Relaxed structures: Ca2VN3

In Ca2VN3, one N atom in 18 (4-fold site) was replaced by C, P or As. All runs used one cell of 36 atoms, in which the atoms and the lattice relaxed.

Ca2VN3 (Cmc21), relaxed in HSE06:
{"group": "Cmc2_1", "cell": {"a": 10.958, "b": 6.37, "c": 5.151}, "sites": [["Ca", "8b", 0.1593, 0.3245, 0.0001], ["N", "4a", 0, 0.1035, 0.1221], ["N", "8b", 0.1355, 0.3033, 0.5213], ["V", "4a", 0, 0.1582, 0.4662]]}

Ca2VN3 (Cmc21), relaxed in PBEsol:
{"group": "Cmc2_1", "cell": {"a": 10.952, "b": 6.357, "c": 5.084}, "sites": [["Ca", "8b", 0.16, 0.3255, 0.0015], ["N", "4a", 0, 0.1076, 0.1171], ["N", "8b", 0.1369, 0.3043, 0.5218], ["V", "4a", 0, 0.1577, 0.4673]]}

C substituting for N (4-fold site) in Ca2VN3 (Cmc21), 1 in 18, spin-polarized, relaxed in HSE06:
36
Lattice="-5.4755 3.1931 -5.1922 5.4755 3.1931 -5.1922 0 -6.3764 -5.186" pbc="T T T"
N -1.492 -1.245 -13.074
N 1.492 -1.245 -13.074
N 0 -2.511 -11.023
N 0 3.855 -11.024
N -3.981 -1.958 -10.469
N 3.981 -1.958 -10.469
N -1.488 1.269 -10.479
N 1.488 1.269 -10.479
Ca -1.754 -1.11 -10.385
Ca 1.754 -1.11 -10.385
V 0 2.196 -10.203
N 0 -3.851 -8.486
N 0 2.553 -8.429
N -1.493 -1.246 -7.914
N 1.493 -1.246 -7.914
N -3.995 1.95 -7.898
N 3.995 1.95 -7.898
Ca -1.749 1.139 -7.792
Ca 1.749 1.139 -7.792
V 0 -2.163 -7.704
Ca -3.723 -2.072 -7.75
Ca 3.723 -2.072 -7.75
V 0 4.211 -7.606
C 0 -2.596 -5.875
N -1.491 1.261 -5.335
N 1.491 1.261 -5.335
Ca -1.749 -1.072 -5.158
Ca 1.749 -1.072 -5.158
Ca -3.727 2.057 -5.18
Ca 3.727 2.057 -5.18
V 0 2.182 -5.051
V 0 -4.267 -4.95
N 0 -3.868 -3.18
Ca -1.723 1.142 -2.572
Ca 1.723 1.142 -2.572
V 0 -2.178 -2.422

C substituting for N (4-fold site) in Ca2VN3 (Cmc21), 1 in 18, spin-polarized, relaxed in PBEsol:
36
Lattice="-5.4752 3.1875 -5.1128 5.4752 3.1875 -5.1128 0 -6.3691 -5.1092" pbc="T T T"
N 0 2.482 -13.329
N -1.507 -1.242 -12.88
N 1.507 -1.242 -12.88
N 0 -2.481 -10.826
N 0 3.873 -10.833
N -3.966 -1.965 -10.311
N 3.966 -1.965 -10.311
N -1.503 1.256 -10.32
N 1.503 1.256 -10.32
Ca -1.762 -1.105 -10.234
Ca 1.762 -1.105 -10.234
V 0 2.194 -10.055
N 0 -3.873 -8.329
N 0 2.521 -8.273
N -1.508 -1.237 -7.791
N 1.508 -1.237 -7.791
N -3.979 1.953 -7.782
N 3.979 1.953 -7.782
Ca -1.757 1.131 -7.683
Ca 1.757 1.131 -7.683
V 0 -2.168 -7.583
Ca -3.716 -2.08 -7.643
Ca 3.716 -2.08 -7.643
V 0 4.2 -7.495
C 0 -2.568 -5.759
N -1.507 1.254 -5.252
N 1.507 1.254 -5.252
Ca -1.757 -1.068 -5.096
Ca 1.757 -1.068 -5.096
Ca -3.721 2.059 -5.114
Ca 3.721 2.059 -5.114
V 0 2.182 -4.979
V 0 -4.252 -4.883
Ca -1.731 1.132 -2.547
Ca 1.731 1.132 -2.547
V 0 -2.18 -2.398

C substituting for N (4-fold site) in Ca2VN3 (Cmc21), 1 in 18, spin-polarized, relaxed in r2SCAN:
36
Lattice="-5.4968 3.2039 -5.1724 5.4968 3.2039 -5.1724 0 -6.3988 -5.1668" pbc="T T T"
N -1.506 -1.248 -13.028
N 1.506 -1.248 -13.028
N 0 -2.507 -10.965
N 0 3.88 -10.967
N -3.988 -1.968 -10.431
N 3.988 -1.968 -10.431
N -1.502 1.268 -10.441
N 1.502 1.268 -10.441
Ca -1.766 -1.11 -10.35
Ca 1.766 -1.11 -10.35
V 0 2.204 -10.167
N 0 -3.875 -8.437
N 0 2.548 -8.381
N -1.508 -1.247 -7.885
N 1.508 -1.247 -7.885
N -4.001 1.959 -7.87
N 4.001 1.959 -7.87
Ca -1.761 1.138 -7.768
Ca 1.761 1.138 -7.768
V 0 -2.173 -7.671
Ca -3.732 -2.086 -7.727
Ca 3.732 -2.086 -7.727
V 0 4.223 -7.579
C 0 -2.59 -5.834
N -1.506 1.263 -5.314
N 1.506 1.263 -5.314
Ca -3.737 2.07 -5.168
Ca 3.737 2.07 -5.168
Ca -1.763 -1.072 -5.147
Ca 1.763 -1.072 -5.147
V 0 2.192 -5.032
V 0 -4.277 -4.935
N 0 -3.896 -3.151
Ca -1.735 1.14 -2.571
Ca 1.735 1.14 -2.571
V 0 -2.189 -2.416

P substituting for N (4-fold site) in Ca2VN3 (Cmc21), 1 in 18, relaxed in HSE06:
36
Lattice="-5.3939 3.1768 -5.4962 5.3424 3.2826 -5.3812 -0.1187 -6.3301 -5.3561" pbc="T T T"
N -1.782 -1.138 -13.656
N 1.196 -1.153 -13.537
N -0.333 -2.446 -11.509
N -0.32 3.922 -11.546
N 3.735 -1.713 -11.082
Ca 1.475 -0.907 -10.988
N 1.468 1.525 -10.966
N -1.422 1.228 -10.903
Ca -2.05 -1.039 -10.724
N -4.161 -2.228 -10.631
V -0.08 2.301 -10.637
N -0.048 -3.813 -8.92
N -0.119 2.659 -8.841
N 1.235 -1.034 -8.701
N 5.062 -0.557 -8.654
V -0.06 -2.075 -8.291
N 3.918 2.145 -8.306
N -1.625 -1.29 -8.247
Ca 1.71 1.277 -8.212
Ca -3.865 -2.052 -8.072
N -3.925 1.903 -8.101
Ca -1.664 1.077 -7.99
V -0.18 4.265 -7.935
Ca 3.288 -1.973 -7.797
P 0.739 -2.585 -6.186
N 1.44 1.379 -5.827
N -1.469 1.197 -5.551
Ca -1.602 -1.147 -5.434
Ca -3.753 1.814 -5.385
V -0.027 2.208 -5.344
Ca 3.537 2.33 -5.298
V -0.15 -4.368 -4.994
Ca 2.044 -0.666 -4.856
Ca -1.735 1.198 -2.801
V -0.098 -2.152 -2.455
Ca 1.546 1.205 -2.275

P substituting for N (4-fold site) in Ca2VN3 (Cmc21), 1 in 18, relaxed in PBEsol:
36
Lattice="-5.3793 3.1621 -5.4379 5.3316 3.2847 -5.3176 -0.1318 -6.3122 -5.2926" pbc="T T T"
N -1.811 -1.119 -13.479
N 1.196 -1.131 -13.389
N -0.329 3.94 -11.396
N -0.329 -2.4 -11.335
N 3.701 -1.716 -10.961
Ca 1.477 -0.887 -10.865
N -1.452 1.226 -10.76
N 1.471 1.521 -10.844
Ca -2.07 -1.027 -10.607
N -4.145 -2.234 -10.506
V -0.09 2.31 -10.513
N -0.052 -3.833 -8.801
N -0.112 2.643 -8.716
N 1.249 -1.017 -8.604
N 5.037 -0.566 -8.523
V -0.063 -2.077 -8.212
N -1.64 -1.283 -8.152
N 3.897 2.16 -8.246
Ca 1.721 1.278 -8.135
Ca -3.859 -2.053 -7.983
N -3.9 1.898 -8.004
Ca -1.662 1.069 -7.923
V -0.176 4.261 -7.834
Ca 3.265 -1.956 -7.7
P 0.733 -2.583 -6.114
N 1.458 1.37 -5.782
N -1.478 1.191 -5.503
Ca -1.608 -1.141 -5.4
Ca -3.743 1.804 -5.33
V -0.022 2.207 -5.292
Ca 3.511 2.335 -5.22
V -0.163 -4.352 -4.937
Ca 2.017 -0.66 -4.806
Ca -1.732 1.186 -2.779
V -0.102 -2.148 -2.434
Ca 1.545 1.191 -2.244

P substituting for N (4-fold site) in Ca2VN3 (Cmc21), 1 in 18, relaxed in r2SCAN:
36
Lattice="-5.4081 3.1842 -5.49 5.3585 3.2935 -5.3753 -0.121 -6.3407 -5.3457" pbc="T T T"
N -1.806 -1.134 -13.64
N 1.203 -1.144 -13.527
N -0.334 -2.433 -11.479
N -0.328 3.944 -11.52
N 3.734 -1.708 -11.073
Ca 1.48 -0.895 -10.979
N 1.485 1.534 -10.953
N -1.429 1.223 -10.893
Ca -2.064 -1.039 -10.706
N -4.169 -2.236 -10.614
V -0.08 2.311 -10.624
N -0.041 -3.826 -8.899
N -0.121 2.657 -8.82
N 1.248 -1.023 -8.696
N 5.07 -0.563 -8.626
V -0.054 -2.079 -8.273
N 3.926 2.166 -8.305
N -1.637 -1.293 -8.232
Ca 1.725 1.283 -8.211
Ca -3.876 -2.056 -8.061
N -3.922 1.907 -8.085
Ca -1.666 1.072 -7.981
V -0.184 4.276 -7.927
Ca 3.291 -1.973 -7.788
P 0.743 -2.58 -6.163
N 1.454 1.378 -5.833
N -1.482 1.2 -5.544
Ca -1.608 -1.144 -5.431
Ca -3.763 1.817 -5.376
V -0.024 2.216 -5.341
Ca 3.537 2.347 -5.295
V -0.153 -4.367 -4.987
Ca 2.068 -0.657 -4.845
Ca -1.742 1.205 -2.804
V -0.099 -2.156 -2.451
Ca 1.549 1.197 -2.269

As substituting for N (4-fold site) in Ca2VN3 (Cmc21), 1 in 18, relaxed in HSE06:
36
Lattice="-5.3932 3.1982 -5.5133 5.3406 3.2832 -5.4109 -0.1011 -6.3313 -5.3674" pbc="T T T"
N -1.783 -1.16 -13.748
N 1.194 -1.15 -13.604
N -0.329 -2.455 -11.573
N -0.313 3.93 -11.6
N 3.732 -1.694 -11.14
Ca 1.471 -0.888 -11.054
N -1.354 1.211 -11.013
N 1.512 1.547 -11.016
Ca -2.038 -1.036 -10.775
N -4.165 -2.221 -10.666
V -0.046 2.299 -10.699
N -0.029 -3.807 -8.956
N -0.135 2.646 -8.896
N 1.241 -1.023 -8.77
N 5.064 -0.56 -8.694
V -0.057 -2.058 -8.363
N -1.623 -1.28 -8.327
N 3.929 2.16 -8.312
Ca 1.714 1.277 -8.243
Ca -3.853 -2.037 -8.103
N -3.905 1.913 -8.124
Ca -1.651 1.065 -7.985
V -0.196 4.257 -7.994
Ca 3.301 -1.996 -7.86
As 0.804 -2.525 -6.184
N 1.442 1.379 -5.856
N -1.469 1.203 -5.564
Ca -1.576 -1.124 -5.402
Ca -3.75 1.826 -5.404
V -0.023 2.212 -5.37
Ca 3.548 2.35 -5.373
V -0.15 -4.381 -4.998
Ca 2.199 -0.599 -4.827
Ca -1.745 1.221 -2.816
V -0.084 -2.154 -2.46
Ca 1.523 1.192 -2.287

As substituting for N (4-fold site) in Ca2VN3 (Cmc21), 1 in 18, relaxed in PBEsol:
36
Lattice="-5.3822 3.1866 -5.4516 5.3291 3.285 -5.3417 -0.1133 -6.3148 -5.299" pbc="T T T"
N -1.815 -1.139 -13.558
N 1.192 -1.125 -13.443
N -0.323 -2.408 -11.389
N -0.328 3.947 -11.442
N 3.698 -1.698 -11.011
Ca 1.473 -0.869 -10.921
N -1.391 1.21 -10.851
N 1.509 1.542 -10.885
Ca -2.058 -1.027 -10.647
V -0.059 2.31 -10.564
N -4.151 -2.225 -10.532
N -0.036 -3.827 -8.828
N -0.124 2.634 -8.761
N 1.254 -1.009 -8.663
N 5.037 -0.573 -8.553
V -0.061 -2.061 -8.274
N -1.639 -1.274 -8.218
Ca 1.725 1.276 -8.16
N 3.907 2.175 -8.245
Ca -3.85 -2.038 -8.009
N -3.882 1.911 -8.02
Ca -1.65 1.059 -7.92
V -0.194 4.257 -7.885
Ca 3.277 -1.982 -7.753
As 0.797 -2.52 -6.1
N 1.458 1.371 -5.806
N -1.48 1.202 -5.515
Ca -1.585 -1.115 -5.374
Ca -3.743 1.819 -5.351
V -0.019 2.212 -5.314
Ca 3.523 2.355 -5.29
V -0.163 -4.364 -4.938
Ca 2.173 -0.591 -4.771
Ca -1.746 1.209 -2.795
V -0.088 -2.152 -2.44
Ca 1.519 1.18 -2.252

As substituting for N (4-fold site) in Ca2VN3 (Cmc21), 1 in 18, relaxed in r2SCAN:
36
Lattice="-5.4047 3.2079 -5.5076 5.3546 3.2889 -5.4104 -0.0964 -6.3349 -5.3575" pbc="T T T"
N -1.805 -1.155 -13.749
N 1.203 -1.138 -13.602
N -0.328 -2.441 -11.555
N -0.32 3.948 -11.581
N 3.734 -1.679 -11.141
Ca 1.475 -0.873 -11.051
N -1.349 1.2 -11.019
N 1.536 1.558 -11.008
Ca -2.044 -1.036 -10.753
N -4.169 -2.221 -10.65
V -0.04 2.306 -10.695
N -0.014 -3.81 -8.936
N -0.143 2.639 -8.884
N 1.257 -1.009 -8.771
N 5.072 -0.565 -8.674
V -0.043 -2.056 -8.338
N -1.63 -1.282 -8.308
N 3.937 2.183 -8.31
Ca 1.729 1.284 -8.247
Ca -3.861 -2.035 -8.092
N -3.894 1.921 -8.106
Ca -1.651 1.06 -7.968
V -0.205 4.265 -7.996
Ca 3.305 -1.999 -7.859
As 0.821 -2.509 -6.155
N 1.456 1.377 -5.865
N -1.48 1.207 -5.552
Ca -1.572 -1.12 -5.395
Ca -3.758 1.829 -5.395
V -0.018 2.22 -5.367
Ca 3.551 2.37 -5.384
V -0.147 -4.368 -4.995
Ca 2.249 -0.582 -4.812
Ca -1.754 1.236 -2.821
V -0.081 -2.155 -2.455
Ca 1.52 1.181 -2.28
